Relaxed structures from a DFT study of these cases:
- the reaction O-H* + Hf(OiPr)4 → O-Hf(OiPr)3* + iPrOH (Hf(OiPr)4 = tetraisopropoxohafnium) on amorphous SiO2 with 4.1 OH per nm²
- tetraisopropoxohafnium adsorbed on amorphous SiO2 with 4.1 OH per nm²

They can include metastable forms and reference structures, such as a clean host or a free molecule. Learned potentials proposed many of the starting structures, and made any amorphous part.

A slab (C9H32HfO63Si29), relaxed in r2SCAN+rVV10 with the first 34 atoms held:
134
Lattice="12.0481 0 0 -0.1842 12.0409 0 0 0 32.5" pbc="T T F"
H 6.495 8.504 6
H 1.397 2.37 6.221
H 5.891 4.253 6.189
H 11.44 11.547 6.236
O 0.269 11.59 6.618
O 0.771 2.226 6.933
O 8.161 3.645 7.092
H 10.634 4.226 7.212
Si 6.606 3.958 7.436
Si 6.571 8.685 7.449
Si 0.771 0.764 7.654
O 7.192 10.182 7.744
H 2.94 4.14 7.884
Si 9.444 3.98 8.027
O 5.941 2.668 8.148
O 7.549 7.546 8.092
O 5.076 8.57 8.086
O 2.237 0.405 8.21
O 6.488 5.182 8.481
O 9.145 0.083 8.704
O 11.695 0.874 8.784
O 9.067 5.368 8.81
O 3.884 10.753 8.875
O 9.703 2.679 8.951
Si 7.654 6.183 8.968
Si 7.948 10.878 9
Si 3.326 0.06 9.346
Si 10.2 1.178 9.301
Si 4.285 9.267 9.312
O 8.806 9.659 9.647
O 2.968 8.441 9.835
O 6.863 11.426 10.101
O 5.329 9.28 10.562
O 2.308 11.819 10.685
Si 3.018 4.296 9.328
O 3.028 5.893 9.45
O 4.471 1.163 9.66
Si 5.365 2.513 9.668
O 4.383 3.743 9.99
O 1.805 3.601 10.151
O 7.327 6.417 10.539
Si 2.853 7.017 10.564
O 6.528 2.619 10.806
O 10.352 1.099 10.901
Si 9.195 9.474 11.216
O 1.402 6.773 11.252
O 11.727 3.285 11.546
O 10.679 10.004 11.501
O 4.13 7.029 11.577
Si 1.294 3.317 11.664
O 9.003 7.961 11.716
Si 7.107 11.493 11.705
O 9.037 3.187 11.764
Si 10.447 2.371 11.909
Si 4.965 8.397 11.91
O 7.967 0.863 12.037
Si 7.609 2.436 12.004
Si 7.663 7.077 11.97
Si 2.007 0.285 12.139
O 8.172 10.357 12.103
O 1.947 1.92 12.212
O 0.332 11.789 12.378
O 6.407 7.984 12.494
O 1.699 4.577 12.64
Si 1.176 6.127 12.728
O 5.864 11.331 12.729
O 3.979 9.263 12.849
Si 11.414 10.586 12.817
O 7.96 6.046 13.174
O 11.724 6.144 13.348
O 2.766 11.631 13.267
O 10.709 1.839 13.398
O 0.213 9.328 13.377
O 7.122 2.765 13.512
O 1.969 7.199 13.674
Si 3.374 10.282 13.949
O 10.347 11.237 13.872
Si 1.172 8.461 14.358
Si 5.953 11.285 14.381
Si 10.304 0.709 14.482
H 8.014 10.417 14.518
H 2.728 2.816 14.68
Si 8.284 6.429 14.735
O 8.746 0.976 14.827
O 9.739 7.168 14.765
Si 7.374 1.867 14.87
Si 11.232 6.578 14.861
O 2.288 9.502 14.874
O 7.128 10.268 14.868
O 4.568 10.689 14.941
O 6.221 0.737 14.954
H 7.035 8.273 15.151
H 2.485 5.267 15.271
O 7.147 7.344 15.401
O 0.184 7.747 15.43
O 8.426 5.067 15.621
C 3.009 2.615 15.716
O 11.226 0.885 15.774
H 4.096 2.67 15.8
H 9.345 4.901 15.905
O 11.17 5.303 15.85
H 2.71 1.592 15.965
H 7.568 3.71 16.049
H 11.949 4.73 16.078
O 7.241 2.792 16.167
C 2.726 5.045 16.312
H 3.799 5.196 16.441
O 0.911 3.48 16.569
C 2.349 3.618 16.644
H 2.196 5.751 16.954
H 2.107 11.26 17.016
Hf 11.831 2.016 17.257
H 0.621 10.513 17.629
H 2.64 3.399 17.679
C 1.607 10.885 17.913
O 10.31 2.834 18.052
H 2.195 10.049 18.297
H 3.537 0.908 18.432
O 0.861 0.99 18.437
H 8.387 3.375 18.383
H 9.857 5.388 18.482
C 9.33 3.344 18.939
C 1.495 11.99 18.947
C 3.033 0.524 19.322
C 9.723 4.749 19.356
H 8.887 1.41 19.784
H 1.001 11.603 19.847
H 3.482 11.794 19.766
H 10.663 4.726 19.914
H 2.921 1.337 20.04
H 8.953 5.189 19.993
C 9.179 2.405 20.121
H 10.124 2.329 20.665
H 8.415 2.774 20.808

A slab (C9H32HfO63Si29), relaxed in r2SCAN+rVV10 with the first 34 atoms held:
134
Lattice="12.0481 0 0 -0.1842 12.0409 0 0 0 32.5" pbc="T T F"
H 6.495 8.504 6
H 1.397 2.37 6.221
H 5.891 4.253 6.189
H 11.44 11.547 6.236
O 0.269 11.59 6.618
O 0.771 2.226 6.933
O 8.161 3.645 7.092
H 10.634 4.226 7.212
Si 6.606 3.958 7.436
Si 6.571 8.685 7.449
Si 0.771 0.764 7.654
O 7.192 10.182 7.744
H 2.94 4.14 7.884
Si 9.444 3.98 8.027
O 5.941 2.668 8.148
O 7.549 7.546 8.092
O 5.076 8.57 8.086
O 2.237 0.405 8.21
O 6.488 5.182 8.481
O 9.145 0.083 8.704
O 11.695 0.874 8.784
O 9.067 5.368 8.81
O 3.884 10.753 8.875
O 9.703 2.679 8.951
Si 7.654 6.183 8.968
Si 7.948 10.878 9
Si 3.326 0.06 9.346
Si 10.2 1.178 9.301
Si 4.285 9.267 9.312
O 8.806 9.659 9.647
O 2.968 8.441 9.835
O 6.863 11.426 10.101
O 5.329 9.28 10.562
O 2.308 11.819 10.685
Si 3.017 4.296 9.328
O 3.023 5.892 9.452
O 4.471 1.163 9.66
Si 5.365 2.514 9.668
O 4.383 3.745 9.989
O 1.805 3.598 10.15
O 7.326 6.417 10.539
Si 2.851 7.018 10.566
O 6.526 2.62 10.807
O 10.352 1.099 10.901
Si 9.196 9.474 11.216
O 1.402 6.775 11.258
O 11.727 3.287 11.546
O 10.682 9.999 11.502
O 4.13 7.028 11.577
Si 1.295 3.316 11.663
O 9.003 7.961 11.715
Si 7.108 11.493 11.705
O 9.036 3.189 11.76
Si 10.447 2.373 11.907
Si 4.964 8.397 11.909
O 7.967 0.864 12.037
Si 7.609 2.437 12.004
Si 7.663 7.078 11.97
Si 2.007 0.284 12.139
O 8.174 10.359 12.102
O 1.945 1.918 12.212
O 0.333 11.785 12.379
O 6.407 7.985 12.494
O 1.703 4.576 12.638
Si 1.18 6.125 12.733
O 5.866 11.329 12.729
O 3.977 9.26 12.849
Si 11.415 10.583 12.819
O 7.961 6.048 13.174
O 2.766 11.629 13.268
O 10.705 1.841 13.396
O 11.731 6.136 13.358
O 0.213 9.325 13.384
O 7.128 2.766 13.514
O 1.972 7.198 13.68
Si 3.374 10.281 13.95
O 10.348 11.235 13.871
Si 1.174 8.458 14.364
Si 5.954 11.285 14.38
Si 10.305 0.709 14.479
H 8.02 10.428 14.532
H 2.696 3.024 14.621
Si 8.287 6.433 14.733
O 8.747 0.969 14.828
O 9.744 7.164 14.767
Si 7.378 1.865 14.87
Si 11.236 6.571 14.87
O 2.287 9.504 14.88
O 7.13 10.269 14.869
O 4.571 10.686 14.939
O 6.222 0.738 14.952
H 7.044 8.281 15.149
H 2.405 5.414 15.428
O 7.152 7.352 15.398
O 0.189 7.742 15.437
C 3.014 2.746 15.628
O 8.423 5.07 15.618
H 4.102 2.829 15.688
O 11.231 0.888 15.766
H 2.756 1.697 15.8
H 9.343 4.901 15.899
O 11.168 5.297 15.861
H 7.57 3.71 16.049
H 11.943 4.721 16.094
O 7.255 2.789 16.169
C 2.681 5.107 16.438
O 0.917 3.476 16.601
H 3.753 5.278 16.551
C 2.352 3.646 16.653
H 2.771 11.569 17.061
H 2.151 5.738 17.154
H 0.482 10.482 17.239
Hf 11.891 1.96 17.266
H 2.678 3.347 17.658
C 2.825 11.641 18.149
O 10.398 2.709 18.169
O 0.975 0.853 18.321
C 0.582 10.506 18.327
H 3.578 0.493 18.41
H 8.429 3.101 18.436
H 9.711 5.238 18.418
H 3.364 10.766 18.516
H 1.045 9.571 18.647
C 1.429 11.697 18.74
H 11.633 10.567 18.766
C 9.361 3.19 19.006
C 9.621 4.649 19.332
H 1.497 11.737 19.835
H 10.55 4.748 19.899
H 8.805 5.06 19.929
H 9.101 1.28 19.975
C 9.274 2.322 20.248
H 10.206 2.384 20.816
H 8.455 2.65 20.89
